Relaxed surfaces of Rb2HfO3 (P21)

Miller indices refer to the conventional cell with roughly a = 7.4 Å, b = 5.9 Å, c = 24.3 Å, beta = 92.8°. A slab's termination, or an adsorbate's site, needn't be the most stable one. Unless it was free, the lattice is the bulk crystal's, which may come from another functional.

A (001) slab (8 Hf, 24 O and 16 Rb atoms), relaxed in r2SCAN with the first 27 atoms held:
48
Lattice="5.8825 0 0 0 7.4014 0 0 0 38.4178" pbc="T T F"
Rb 0.02 2.991 12.77
Rb 5.867 6.68 14.087
O 3.144 5.977 14.47
Rb 2.965 1.38 14.898
O 0.11 1.827 15.386
Hf 2.742 5.269 16.188
O 0.781 4.875 16.251
Hf 5.69 3.18 16.699
O 3.732 3.593 16.705
O 3.081 6.607 17.499
O 0.255 2.519 18.433
Rb 0.057 7.051 18.371
Rb 2.962 1.592 18.794
Rb 3.039 5.04 19.852
O 1.587 7.082 20.996
O 4.494 7.075 20.999
Rb 0.099 2.745 21.131
O 3.047 2.464 21.608
Hf 3.043 0.625 22.16
Hf 0.101 6.776 22.395
O 0.106 4.938 22.947
Rb 3.04 4.656 23.424
O 1.552 0.326 23.556
O 4.529 0.319 23.559
Rb 0.097 2.362 24.703
Rb 0.021 5.81 25.761
Rb 2.998 0.35 26.185
Rb 2.951 5.653 7.977
O 0.259 6.113 8.438
Rb 5.875 3.427 8.929
O 3.02 3.172 9.362
O 3.788 0.009 10.04
Hf 5.719 6.909 10.109
O 0.842 1.201 10.546
Hf 2.783 1.682 10.541
O 0.05 5.549 11.441
Rb 2.96 5.136 11.845
O 3.198 2.305 12.289
O 3.179 4.844 26.104
O 0.113 0.818 27.059
O 0.816 3.841 27.928
Hf 2.767 4.288 27.881
Hf 5.699 2.148 28.395
O 3.754 2.605 28.365
O 3.063 5.78 29.036
Rb 5.876 6.063 29.547
O 0.199 1.351 30.074
Rb 2.922 0.841 30.413

A (001) slab (8 Hf, 24 O and 16 Rb atoms), relaxed in r2SCAN with the first 26 atoms held:
48
Lattice="5.8825 0 0 0 7.4014 0 0 0 38.6774" pbc="T T F"
Rb 0.097 2.362 12.801
Rb 0.021 5.81 13.859
O 3.196 4.882 14.22
Rb 2.998 0.35 14.283
O 0.14 0.795 15.155
O 0.791 3.809 15.949
Hf 2.749 4.222 15.954
O 3.722 2.526 16.402
Hf 5.683 2.132 16.465
O 3.051 5.574 17.267
Rb 0.023 6.022 17.756
O 0.202 1.424 18.183
Rb 2.926 0.721 18.566
Rb 2.961 4.41 19.883
O 0.279 5.09 20.361
Rb 0.012 2.296 20.8
O 3.001 1.886 21.212
O 3.761 6.238 22.013
Hf 5.706 5.789 22.071
Hf 2.765 0.507 22.515
O 0.82 0.058 22.574
O 0.06 4.41 23.374
Rb 2.953 4 23.787
O 3.22 1.206 24.225
Rb 0.02 1.886 24.703
Rb 5.867 5.575 26.021
Rb 3.487 5.046 8.022
O 4.804 7.133 9.075
O 1.93 6.776 9.213
Rb 0.348 2.674 9.279
O 3.279 2.472 9.609
Hf 3.259 0.622 10.185
Hf 0.308 6.739 10.488
O 0.226 4.899 11.075
O 1.653 0.534 11.535
Rb 3.152 4.619 11.516
O 4.637 0.24 11.647
O 3.144 4.89 26.446
Rb 2.953 0.327 26.858
O 0.051 0.73 27.321
O 0.818 3.784 28.228
Hf 2.758 4.265 28.2
Hf 5.696 2.086 28.652
O 3.764 2.586 28.687
O 3.016 5.751 29.379
Rb 5.858 6.004 29.846
O 0.216 1.29 30.328
Rb 2.924 0.827 30.758
